Relaxed structures: I-42d AgGaS2(101) on P31c Ge3N4(10-10)

3 cells of AgGaS2(101) on 2 of Ge3N4(10-10), with [13-1] along [1-213]; the film is strained by +0.6% and −4.6% in the plane and +2.6% along its normal. The learned potential PET-MAD placed the film on the substrate, for up to three pairs of terminations. DFT then relaxed up to 6 Å on each side of the interface, with the rest of the substrate held and the rest of the film rigid, and the same atoms of each slab alone.

The interface (30 Ag, 30 Ga, 72 Ge, 96 N and 60 S atoms), relaxed in r2SCAN+rVV10:
288
Lattice="5.9356 8.2073 0 -5.9356 8.2073 0 0 0 60.48" pbc="T T F"
Ge -0.078 0.799 7.171
Ge -0.078 9.007 7.171
N -4.222 9.271 7.317
N 1.714 9.271 7.317
N 2.252 4.078 7.526
N 2.252 12.286 7.526
N 0.108 7.285 7.753
N -1.425 9.942 7.801
N 4.511 9.942 7.801
N 0.108 15.492 7.753
Ge -3.189 10.674 7.865
Ge 2.747 10.674 7.865
N -2.79 6.63 8.143
N 3.145 6.63 8.143
Ge -4.122 7.738 8.412
Ge 1.814 7.738 8.412
Ge -3.124 4.948 8.989
Ge 2.812 4.948 8.989
Ge -1.187 6.827 8.975
Ge 4.748 6.827 8.975
N -1.338 5.161 9.7
Ge -1.251 9.905 9.714
Ge 4.685 9.905 9.714
N -1.338 13.368 9.7
N -2.868 10.736 9.815
N 3.068 10.736 9.815
N 0.208 2.604 10.222
N -4.238 8.212 10.187
N -1.21 8.18 10.222
N 1.698 8.212 10.187
N 4.726 8.18 10.222
N 0.208 10.812 10.222
N 1.564 5.278 10.364
N 1.564 13.486 10.364
Ge -0.026 4.372 10.701
Ge -0.026 12.579 10.701
Ge -4.208 9.935 10.768
Ge 1.727 9.935 10.768
Ge -4.184 6.816 11.35
Ge 1.751 6.816 11.35
Ge -1.205 7.851 11.994
Ge 4.731 7.851 11.994
N -2.708 6.915 12.428
N 0.26 6.886 12.411
N 3.227 6.915 12.428
N 0.26 15.093 12.411
N -0.373 4.104 12.525
N -0.373 12.311 12.525
N -4.32 9.984 12.597
N 1.616 9.984 12.597
N -1.352 9.433 12.915
N 4.583 9.433 12.915
Ge -0.001 2.436 13.205
Ge -0.001 10.643 13.205
Ge -0.001 5.526 13.63
Ge -0.001 13.734 13.63
Ge -2.968 9.63 13.79
Ge 2.967 9.63 13.79
Ge -2.968 6.54 14.215
Ge 2.967 6.54 14.215
N 1.616 5.329 14.505
N 1.616 13.537 14.505
N -1.352 5.88 14.823
N -1.352 14.088 14.823
N -3.34 8.207 14.895
N 2.595 8.207 14.895
N 0.26 2.811 14.992
N -2.708 10.99 15.009
N 0.26 11.019 14.992
N 3.227 10.99 15.009
Ge 1.762 3.767 15.463
Ge 1.762 11.975 15.463
Ge -1.206 2.712 16.072
Ge -1.206 10.92 16.072
Ge -1.206 5.831 16.655
Ge -2.968 8.452 16.679
Ge 2.967 8.452 16.679
Ge -1.206 14.039 16.655
N -1.352 9.309 16.946
N 4.583 9.309 16.946
N -2.708 6.717 17.247
N 3.227 6.717 17.247
N -1.201 4.104 17.264
N 1.767 4.104 17.264
N 0.26 6.717 17.28
N -1.201 12.311 17.264
N 1.767 12.311 17.264
N 0.26 14.925 17.28
N -4.32 9.309 17.582
N 1.616 9.309 17.582
Ge -0.001 0.245 17.849
Ge -0.001 8.452 17.849
Ge -4.173 5.832 17.873
Ge 1.762 5.832 17.873
Ge 1.762 2.712 18.456
Ge 1.762 10.92 18.456
Ge -1.206 3.767 19.065
Ge -1.206 11.975 19.065
N 0.26 2.782 19.519
N -2.708 11.019 19.536
N 0.26 10.99 19.519
N 3.227 11.019 19.536
N -0.373 8.207 19.633
N 5.563 8.207 19.633
N 1.616 5.88 19.705
N 1.616 14.088 19.705
N -1.352 5.329 20.023
N -1.352 13.537 20.023
Ge -0.001 6.54 20.313
Ge -0.001 14.747 20.313
Ge -0.001 1.423 20.737
Ge -0.001 9.63 20.737
Ge -2.968 5.526 20.898
Ge 2.967 5.526 20.898
Ge -2.968 10.643 21.323
Ge 2.967 10.643 21.323
N -4.32 9.433 21.612
N 1.616 9.433 21.612
N -1.352 9.984 21.93
N 4.583 9.984 21.93
N 2.595 4.104 22.002
N 2.595 12.311 22.002
N -2.708 6.886 22.116
N 0.26 6.915 22.1
N 3.227 6.886 22.116
N 0.26 15.122 22.1
Ge -4.174 7.867 22.561
Ge 1.759 7.857 22.553
Ge -1.208 6.793 23.17
Ge 4.722 6.849 23.191
Ge -1.212 1.766 23.747
Ge -3.02 4.364 23.815
Ge 2.973 4.356 23.805
Ge -1.237 9.945 23.777
N -1.381 5.218 24.131
N -1.409 13.493 24.166
N -4.16 8.207 24.334
N -1.222 8.192 24.32
N 1.715 8.178 24.327
N 4.71 8.272 24.335
N 3.196 10.825 24.291
N -2.75 10.819 24.355
N 0.215 2.639 24.478
N 0.099 10.77 24.742
N 1.633 5.186 24.761
N 1.647 13.385 24.837
Ge -4.206 9.909 24.947
Ge 1.761 9.915 24.88
Ge -0.009 4.383 25.058
Ge -0.132 13.142 25.481
Ge -4.159 6.85 25.598
Ge 1.748 6.824 25.587
Ge -1.215 7.774 26.089
Ge 4.743 7.832 26.128
N 0.106 14.838 26.288
N 0.195 6.781 26.573
N 3.084 7.304 26.714
N 1.616 9.994 26.706
Ge -0.166 10.537 26.67
N -2.824 7.191 26.798
N -4.376 9.764 26.796
N -0.311 4.048 26.877
N -0.621 12.216 27.017
N -1.36 9.292 27.12
N 4.598 9.299 27.294
Ge -0.004 2.336 27.409
Ge 2.754 8.922 27.62
Ge -3.056 8.833 27.716
Ga -0.174 5.559 27.932
Ga -0.679 12.844 28.816
S 1.176 14.026 29.005
S 3.127 5.398 29.293
S 1.711 8.33 29.419
S 0.741 2.495 29.528
S -2.817 8.458 29.914
S 3.146 11.496 30.026
S -0.257 5.911 30.17
Ga -1.19 1.904 30.479
Ga 1.494 4.495 30.502
Ga -4.641 7.266 30.616
Ga 1.418 10.167 30.661
S -0.478 11.349 30.662
S 5.253 8.199 31.4
Ag 3.191 6.702 31.464
Ag -1.986 5.06 31.785
Ag -2.319 10.126 31.818
S 1.653 3.42 32.506
S -4.131 6.107 32.541
S 1.758 8.879 32.538
Ag -0.209 12.66 32.838
Ag -0.157 7.303 33.021
Ag -0.266 1.835 33.082
S -2.085 3.353 33.9
S 3.889 5.978 33.904
S -2.058 8.762 33.922
Ga 2.14 4.634 34.365
Ga -3.795 7.37 34.365
Ga 2.14 10.105 34.365
S 0.326 5.832 35.029
S -5.61 8.568 35.029
S 0.326 11.303 35.029
Ga -1.49 4.634 35.689
Ga 4.445 7.37 35.689
Ga -1.49 10.105 35.689
S -3.241 6.012 36.102
S 2.695 8.748 36.102
S -3.241 11.484 36.102
Ag 0.799 1.875 36.992
Ag 0.8 7.346 36.992
Ag 0.8 12.818 36.992
S -1.075 3.46 37.599
S -1.075 8.932 37.599
S -1.075 14.403 37.599
Ag 2.991 4.609 38.212
Ag -2.945 7.345 38.212
Ag 2.991 10.08 38.212
S 1.091 6.008 39.1
S -4.845 8.744 39.1
S 1.091 11.479 39.1
Ga -0.663 4.634 39.51
Ga 5.272 7.37 39.51
Ga -0.663 10.105 39.51
S -2.478 5.832 40.174
S 3.458 8.568 40.174
S -2.478 11.303 40.174
Ga 1.642 7.37 40.834
Ga -4.294 10.105 40.834
Ga 1.642 12.841 40.834
S -0.109 3.277 41.246
S -0.109 8.748 41.246
S -0.109 14.22 41.246
Ag -2.004 7.346 42.137
Ag 3.931 10.082 42.137
Ag -2.004 12.818 42.137
S 2.057 6.196 42.744
S -3.879 8.932 42.744
S 2.057 11.667 42.744
Ag 0.187 4.609 43.356
Ag 0.187 10.08 43.356
Ag 0.187 15.552 43.356
S -1.713 6.008 44.244
S 4.223 8.744 44.244
S -1.713 11.479 44.244
Ga 2.469 7.37 44.655
Ga -3.467 10.105 44.655
Ga 2.469 12.841 44.655
S 0.654 3.096 45.319
S 0.654 8.568 45.319
S 0.654 14.039 45.319
Ga -1.162 1.898 45.978
Ga -1.162 7.37 45.978
Ga -1.162 12.841 45.978
S 3.023 6.012 46.391
S -2.913 8.748 46.391
S 3.023 11.484 46.391
Ag 1.128 4.61 47.282
Ag -4.808 7.346 47.282
Ag 1.128 10.082 47.282
S -0.747 6.196 47.888
S 5.189 8.932 47.888
S -0.747 11.667 47.888
Ag -2.656 4.627 48.477
Ag 3.279 7.363 48.477
Ag -2.656 10.099 48.477
S 1.413 3.297 49.411
S 1.413 8.769 49.411
S 1.413 14.241 49.411
Ga -0.337 1.913 49.787
Ga -0.337 7.385 49.787
Ga -0.337 12.856 49.787
S -2.177 3.101 50.436
S 3.758 5.837 50.436
S -2.177 8.573 50.436
Ga 1.992 4.599 51.229
Ga -3.943 7.335 51.229
Ga 1.992 10.07 51.229
S 0.103 0.443 51.49
S 0.103 5.914 51.49
S 0.103 11.386 51.49
Ag -2.148 4.914 52.127
Ag 3.788 7.65 52.127
Ag -2.148 10.385 52.127
Ag 1.03 2.137 52.837
Ag 1.03 7.609 52.837
Ag 1.03 13.08 52.837
S 2.478 3.919 53.315
S -3.458 6.654 53.315
S 2.478 9.39 53.315

The strained slab of I-42d AgGaS2(101) alone (30 Ag, 30 Ga and 60 S atoms), relaxed in r2SCAN+rVV10:
120
Lattice="5.9356 8.2073 0 -5.9356 8.2073 0 0 0 38.4" pbc="T T F"
S 0.727 3.198 6.971
S 0.728 8.67 6.972
S 0.725 14.14 6.971
S 3.007 5.899 7.762
S -2.928 8.633 7.76
S 3.008 11.369 7.758
Ga -0.934 2.233 7.992
Ga -0.935 7.705 7.993
Ga -0.937 13.176 7.993
Ga 1.322 4.631 8.59
Ga -4.614 7.366 8.588
Ga 1.323 10.103 8.589
S -0.524 5.894 9.206
S 5.411 8.63 9.204
S -0.524 11.366 9.205
Ag -2.491 4.424 9.891
Ag 3.44 7.164 9.893
Ag -2.491 9.898 9.891
S 1.756 3.486 10.552
S -4.179 6.221 10.551
S 1.755 8.959 10.551
Ag -0.112 1.929 11.184
Ag -0.112 7.402 11.185
Ag -0.111 12.872 11.184
S -2.055 3.269 12.072
S 3.881 6.004 12.072
S -2.056 8.741 12.072
Ga 2.126 4.632 12.48
Ga -3.809 7.367 12.48
Ga 2.126 10.103 12.48
S 0.312 5.83 13.144
S -5.624 8.565 13.144
S 0.312 11.301 13.144
Ga -1.504 4.632 13.803
Ga 4.431 7.367 13.803
Ga -1.504 10.103 13.803
S -3.255 6.01 14.216
S 2.681 8.746 14.216
S -3.255 11.482 14.216
Ag 0.785 1.872 15.107
Ag 0.785 7.344 15.107
Ag 0.785 12.816 15.107
S -1.089 3.458 15.713
S -1.089 8.929 15.713
S -1.089 14.401 15.713
Ag 2.977 4.607 16.326
Ag -2.959 7.342 16.326
Ag 2.977 10.078 16.326
S 1.077 6.006 17.214
S -4.859 8.741 17.214
S 1.076 11.477 17.214
Ga -0.677 4.632 17.624
Ga 5.258 7.367 17.624
Ga -0.677 10.103 17.624
S -2.492 5.83 18.288
S 3.444 8.565 18.288
S -2.492 11.301 18.288
Ga 1.628 7.367 18.948
Ga -4.308 10.103 18.948
Ga 1.627 12.839 18.948
S -0.123 3.274 19.361
S -0.123 8.746 19.361
S -0.123 14.217 19.361
Ag -2.018 7.344 20.251
Ag 3.917 10.08 20.251
Ag -2.018 12.816 20.251
S 2.043 6.194 20.858
S -3.893 8.929 20.858
S 2.043 11.665 20.858
Ag 0.173 4.607 21.471
Ag 0.173 10.078 21.471
Ag 0.173 15.55 21.471
S -1.727 6.006 22.359
S 4.208 8.741 22.359
S -1.727 11.477 22.359
Ga 2.455 7.367 22.769
Ga -3.481 10.103 22.769
Ga 2.455 12.839 22.769
S 0.64 3.094 23.433
S 0.64 8.565 23.433
S 0.64 14.037 23.433
Ga -1.176 1.896 24.093
Ga -1.176 7.367 24.093
Ga -1.176 12.839 24.093
S 3.009 6.01 24.505
S -2.927 8.746 24.505
S 3.009 11.482 24.505
Ag 1.114 4.608 25.396
Ag -4.822 7.344 25.396
Ag 1.114 10.08 25.396
S -0.761 6.194 26.003
S 5.175 8.929 26.003
S -0.761 11.665 26.003
Ag -2.671 4.625 26.591
Ag 3.265 7.361 26.591
Ag -2.671 10.097 26.591
S 1.399 3.295 27.525
S 1.399 8.767 27.525
S 1.399 14.238 27.525
Ga -0.351 1.911 27.901
Ga -0.351 7.383 27.901
Ga -0.351 12.854 27.901
S -2.191 3.099 28.55
S 3.744 5.835 28.55
S -2.191 8.57 28.55
Ga 1.978 4.597 29.344
Ga -3.958 7.332 29.344
Ga 1.978 10.068 29.344
S 0.089 0.44 29.604
S 0.089 5.912 29.604
S 0.089 11.383 29.604
Ag -2.162 4.912 30.241
Ag 3.774 7.647 30.241
Ag -2.162 10.383 30.241
Ag 1.016 2.135 30.951
Ag 1.016 7.607 30.951
Ag 1.016 13.078 30.951
S 2.464 3.917 31.429
S -3.472 6.652 31.429
S 2.464 9.388 31.429

The interface (30 Ag, 30 Ga, 72 Ge, 96 N and 60 S atoms), relaxed in r2SCAN+rVV10:
288
Lattice="5.9356 8.2073 0 -5.9356 8.2073 0 0 0 60.48" pbc="T T F"
Ge -0.078 0.799 7.156
Ge -0.078 9.007 7.156
N -4.222 9.271 7.302
N 1.714 9.271 7.302
N 2.252 4.078 7.511
N 2.252 12.286 7.511
N 0.108 7.285 7.737
N 0.108 15.492 7.737
N -1.425 9.942 7.786
N 4.511 9.942 7.786
Ge -3.189 10.674 7.85
Ge 2.747 10.674 7.85
N -2.79 6.63 8.128
N 3.145 6.63 8.128
Ge -4.122 7.738 8.397
Ge 1.814 7.738 8.397
Ge -3.124 4.948 8.974
Ge 2.812 4.948 8.974
Ge -1.187 6.827 8.96
Ge 4.748 6.827 8.96
N -1.338 5.161 9.686
Ge -1.251 9.905 9.699
Ge 4.685 9.905 9.699
N -1.338 13.368 9.686
N -2.868 10.736 9.8
N 3.068 10.736 9.8
N 0.208 2.604 10.207
N -4.238 8.212 10.172
N -1.21 8.18 10.207
N 1.698 8.212 10.172
N 4.726 8.18 10.207
N 0.208 10.812 10.207
N 1.564 5.278 10.35
N 1.564 13.486 10.35
Ge -0.026 4.372 10.686
Ge -0.026 12.579 10.686
Ge -4.208 9.935 10.753
Ge 1.727 9.935 10.753
Ge -4.184 6.816 11.335
Ge 1.751 6.816 11.335
Ge -1.205 7.851 11.979
Ge 4.731 7.851 11.979
N -2.708 6.915 12.413
N 0.26 6.886 12.396
N 3.227 6.915 12.413
N 0.26 15.093 12.396
N -0.373 4.104 12.51
N -0.373 12.311 12.51
N -4.32 9.984 12.582
N 1.616 9.984 12.582
N -1.352 9.433 12.9
N 4.583 9.433 12.9
Ge -0.001 2.436 13.19
Ge -0.001 10.643 13.19
Ge -0.001 5.526 13.615
Ge -0.001 13.734 13.615
Ge -2.968 9.63 13.775
Ge 2.967 9.63 13.775
Ge -2.968 6.54 14.2
Ge 2.967 6.54 14.2
N 1.616 5.329 14.489
N 1.616 13.537 14.489
N -1.352 5.88 14.808
N -1.352 14.088 14.808
N -3.34 8.207 14.88
N 2.595 8.207 14.88
N 0.26 2.811 14.977
N -2.708 10.99 14.994
N 0.26 11.019 14.977
N 3.227 10.99 14.994
Ge 1.762 3.767 15.448
Ge 1.762 11.975 15.448
Ge -1.206 2.712 16.057
Ge -1.206 10.92 16.057
Ge -1.206 5.831 16.64
Ge -1.206 14.039 16.64
Ge -2.968 8.452 16.664
Ge 2.967 8.452 16.664
N -1.352 9.309 16.931
N 4.583 9.309 16.931
N -1.201 4.104 17.249
N 1.767 4.104 17.249
N -2.708 6.717 17.232
N 3.227 6.717 17.232
N -1.201 12.311 17.249
N 1.767 12.311 17.249
N 0.26 6.717 17.265
N 0.26 14.925 17.265
N -4.32 9.309 17.567
N 1.616 9.309 17.567
Ge -0.001 0.245 17.834
Ge -0.001 8.452 17.834
Ge -4.173 5.832 17.858
Ge 1.762 5.832 17.858
Ge 1.762 2.712 18.441
Ge 1.762 10.92 18.441
Ge -1.206 3.767 19.05
Ge -1.206 11.975 19.05
N 0.26 2.782 19.504
N -2.708 11.019 19.521
N 0.26 10.99 19.504
N 3.227 11.019 19.521
N -0.373 8.207 19.618
N 5.563 8.207 19.618
N 1.616 5.88 19.69
N 1.616 14.088 19.69
N -1.352 5.329 20.008
N -1.352 13.537 20.008
Ge -0.001 6.54 20.298
Ge -0.001 14.747 20.298
Ge -0.001 1.423 20.722
Ge -0.001 9.63 20.722
Ge -2.968 5.526 20.883
Ge 2.967 5.526 20.883
Ge -2.968 10.643 21.308
Ge 2.967 10.643 21.308
N -4.32 9.433 21.597
N 1.616 9.433 21.597
N -1.352 9.984 21.915
N 4.583 9.984 21.915
N 2.595 4.104 21.987
N 2.595 12.311 21.987
N -2.708 6.886 22.101
N 0.26 6.915 22.085
N 3.227 6.886 22.101
N 0.26 15.122 22.085
Ge 1.763 7.846 22.515
Ge -4.174 7.856 22.53
Ge -1.214 6.82 23.173
Ge 4.716 6.843 23.167
Ge -1.247 9.94 23.736
Ge -1.214 1.752 23.766
Ge -2.983 4.37 23.804
Ge 2.925 4.376 23.812
N -1.425 13.497 24.127
N -1.398 5.285 24.181
N -4.173 8.185 24.296
N -1.239 8.216 24.341
N 1.763 8.167 24.276
N 4.682 8.229 24.35
N -2.759 10.821 24.283
N 3.19 10.822 24.287
N 0.097 10.765 24.641
N 0.124 2.564 24.752
Ge 1.729 9.897 24.781
N 1.634 13.387 24.766
N 1.651 5.197 24.854
Ge -4.174 9.895 24.88
Ge -0.13 13.103 25.398
Ge -0.121 4.902 25.511
Ge -4.17 6.83 25.547
Ge 1.793 6.884 25.591
Ge -1.205 7.729 26.119
Ge 4.73 7.736 26.139
N 0.164 6.615 26.423
N 0.134 14.782 26.355
N 1.524 9.848 26.594
Ge -0.203 10.547 26.582
Ge -0.116 2.38 26.699
N -4.333 9.849 26.723
N -2.856 7.191 26.751
N 3.039 7.376 26.853
N -0.688 12.205 26.865
N -0.646 4.023 27.024
N -1.304 9.232 27.246
N 4.714 9.244 27.249
Ge -3.141 8.824 27.612
Ge 2.847 9.152 27.593
Ag 0.857 6.346 28.663
Ag -0.035 12.935 28.691
S 2.608 4.581 28.953
Ag -1.265 4.489 29.058
Ag -0.315 0.53 29.347
S 2.56 10.499 29.346
Ag -0.84 9.831 29.56
S -3.657 8.589 29.724
Ag 3.905 6.411 29.867
S 0.542 7.927 30.638
S 0.165 2.719 30.831
S 0.505 13.652 30.83
Ga 2.158 3.845 30.976
Ga -3.605 6.752 31.133
Ga 2.264 9.299 31.218
S -1.812 5.411 31.377
S -1.809 10.901 31.611
S 4.133 8.071 31.676
Ga 0.005 1.147 32.41
Ga -0.05 6.556 32.365
Ga -0.034 12.066 32.392
S 1.693 5.185 32.802
S -4.172 8.017 32.933
S 1.739 10.723 32.884
Ag -2.243 4.054 33.53
Ag -2.231 9.502 33.614
Ag 3.552 6.61 33.685
S -0.536 2.253 34.292
S -0.536 7.725 34.292
S -0.536 13.197 34.292
Ag 1.333 3.84 34.905
Ag -4.602 6.576 34.905
Ag 1.333 9.312 34.905
S -2.702 5.177 35.793
S 3.234 7.913 35.793
S -2.702 10.649 35.793
Ga -0.948 6.551 36.203
Ga 4.988 9.287 36.203
Ga -0.948 12.023 36.203
S 0.867 5.353 36.868
S -5.069 8.089 36.868
S 0.867 10.825 36.868
Ga 2.683 6.551 37.527
Ga -3.253 9.287 37.527
Ga 2.683 12.023 37.527
S -1.502 2.437 37.94
S -1.502 7.908 37.94
S -1.502 13.38 37.94
Ag 0.393 3.839 38.831
Ag 0.393 9.31 38.831
Ag 0.393 14.782 38.831
S 2.268 7.725 39.437
S -3.668 10.461 39.437
S 2.268 13.197 39.437
Ag -1.799 6.576 40.05
Ag 4.137 9.312 40.05
Ag -1.799 12.048 40.05
S 0.102 5.177 40.938
S 0.102 10.649 40.938
S 0.102 16.12 40.938
Ga 1.856 6.551 41.348
Ga -4.08 9.287 41.348
Ga 1.856 12.023 41.348
S 3.67 5.353 42.012
S -2.266 8.089 42.012
S 3.67 10.825 42.012
Ga -0.449 3.815 42.672
Ga -0.449 9.287 42.672
Ga -0.449 14.758 42.672
S 1.301 2.437 43.084
S 1.301 7.908 43.084
S 1.301 13.38 43.084
Ag -2.739 6.575 43.975
Ag 3.197 9.31 43.975
Ag -2.739 12.046 43.975
S -0.864 4.989 44.582
S 5.071 7.725 44.582
S -0.865 10.461 44.582
Ag 1.005 6.576 45.194
Ag -4.931 9.312 45.194
Ag 1.005 12.048 45.194
S 2.905 5.177 46.082
S -3.03 7.913 46.082
S 2.905 10.649 46.082
Ga -1.276 3.815 46.493
Ga 4.659 6.551 46.493
Ga -1.276 9.287 46.493
S 0.538 2.618 47.157
S 0.538 8.089 47.157
S 0.538 13.561 47.157
Ga 2.354 3.815 47.816
Ga -3.581 6.551 47.816
Ga 2.354 9.287 47.816
S -1.831 5.173 48.229
S 4.105 7.908 48.229
S -1.831 10.644 48.229
Ag 0.109 1.051 49.117
Ag 0.109 6.522 49.117
Ag 0.109 11.994 49.117
S 1.971 4.956 49.746
S -3.965 7.691 49.746
S 1.971 10.427 49.746
Ag -2.27 4.008 50.404
Ag 3.666 6.744 50.404
Ag -2.27 9.48 50.404
S -0.305 2.549 51.102
S -0.305 8.021 51.102
S -0.305 13.492 51.102
Ga 1.547 3.809 51.709
Ga -4.389 6.545 51.709
Ga 1.547 9.28 51.709
Ga -0.708 6.204 52.306
Ga 5.228 8.939 52.306
Ga -0.708 11.675 52.306
S -2.703 5.275 52.535
S 3.232 8.011 52.535
S -2.703 10.747 52.535
S 0.954 5.242 53.329
S -4.982 7.977 53.329
S 0.954 10.713 53.329

The strained slab of I-42d AgGaS2(101) alone (30 Ag, 30 Ga and 60 S atoms), relaxed in r2SCAN+rVV10:
120
Lattice="5.9356 8.2073 0 -5.9356 8.2073 0 0 0 38.4" pbc="T T F"
S 2.726 4.543 6.985
S -3.21 7.279 6.985
S 2.726 10.015 6.986
Ag 1.279 6.346 7.408
Ag -4.657 9.082 7.407
Ag 1.279 11.817 7.408
Ag -1.899 3.572 8.142
Ag 4.036 6.308 8.142
Ag -1.9 9.044 8.142
S 0.337 2.533 8.788
S 0.336 8.005 8.788
S 0.337 13.476 8.788
Ga 2.218 3.859 9.058
Ga -3.718 6.595 9.059
Ga 2.218 9.331 9.059
S -1.957 5.353 9.856
S 3.978 8.088 9.856
S -1.958 10.824 9.856
Ga -0.115 1.069 10.488
Ga -0.115 6.541 10.488
Ga -0.115 12.012 10.488
S 1.632 5.157 10.863
S -4.304 7.893 10.863
S 1.632 10.629 10.863
Ag -2.43 3.804 11.813
Ag 3.506 6.539 11.814
Ag -2.43 9.275 11.814
S -0.505 2.26 12.391
S -0.505 7.731 12.391
S -0.505 13.203 12.391
Ag 1.365 3.847 13.003
Ag -4.571 6.583 13.003
Ag 1.365 9.318 13.003
S -2.67 5.184 13.891
S 3.265 7.92 13.891
S -2.67 10.655 13.891
Ga -0.916 6.558 14.302
Ga 5.019 9.293 14.302
Ga -0.916 12.029 14.302
S 0.898 5.36 14.966
S -5.037 8.095 14.966
S 0.898 10.831 14.966
Ga 2.714 6.558 15.625
Ga -3.221 9.293 15.625
Ga 2.714 12.029 15.625
S -1.471 2.443 16.038
S -1.471 7.915 16.038
S -1.471 13.386 16.038
Ag 0.425 3.845 16.929
Ag 0.424 9.317 16.929
Ag 0.424 14.789 16.929
S 2.299 7.731 17.535
S -3.636 10.467 17.535
S 2.299 13.203 17.535
Ag -1.767 6.583 18.148
Ag 4.168 9.318 18.148
Ag -1.767 12.054 18.148
S 0.133 5.184 19.036
S 0.133 10.655 19.036
S 0.133 16.127 19.036
Ga 1.887 6.558 19.446
Ga -4.048 9.293 19.446
Ga 1.887 12.029 19.446
S 3.702 5.36 20.11
S -2.234 8.095 20.11
S 3.702 10.831 20.11
Ga -0.418 3.822 20.77
Ga -0.418 9.293 20.77
Ga -0.418 14.765 20.77
S 1.333 2.443 21.183
S 1.333 7.915 21.183
S 1.333 13.386 21.183
Ag -2.708 6.581 22.073
Ag 3.228 9.317 22.073
Ag -2.708 12.053 22.073
S -0.833 4.996 22.68
S 5.103 7.731 22.68
S -0.833 10.467 22.68
Ag 1.036 6.583 23.293
Ag -4.899 9.318 23.293
Ag 1.036 12.054 23.293
S 2.937 5.184 24.181
S -2.999 7.92 24.181
S 2.937 10.655 24.181
Ga -1.245 3.822 24.591
Ga 4.691 6.558 24.591
Ga -1.245 9.293 24.591
S 0.57 2.624 25.255
S 0.57 8.095 25.255
S 0.57 13.567 25.255
Ga 2.386 3.822 25.915
Ga -3.55 6.558 25.915
Ga 2.386 9.293 25.915
S -1.799 5.179 26.327
S 4.136 7.915 26.327
S -1.799 10.651 26.327
Ag 0.14 1.057 27.215
Ag 0.14 6.529 27.215
Ag 0.14 12 27.215
S 2.002 4.962 27.844
S -3.933 7.698 27.844
S 2.002 10.434 27.844
Ag -2.238 4.015 28.502
Ag 3.697 6.751 28.502
Ag -2.238 9.486 28.502
S -0.274 2.555 29.2
S -0.274 8.027 29.2
S -0.274 13.499 29.2
Ga 1.578 3.815 29.808
Ga -4.357 6.551 29.808
Ga 1.578 9.287 29.808
Ga -0.676 6.21 30.404
Ga 5.259 8.946 30.404
Ga -0.676 11.682 30.404
S -2.672 5.282 30.634
S 3.264 8.018 30.634
S -2.672 10.753 30.634
S 0.985 5.248 31.428
S -4.95 7.984 31.428
S 0.985 10.72 31.428
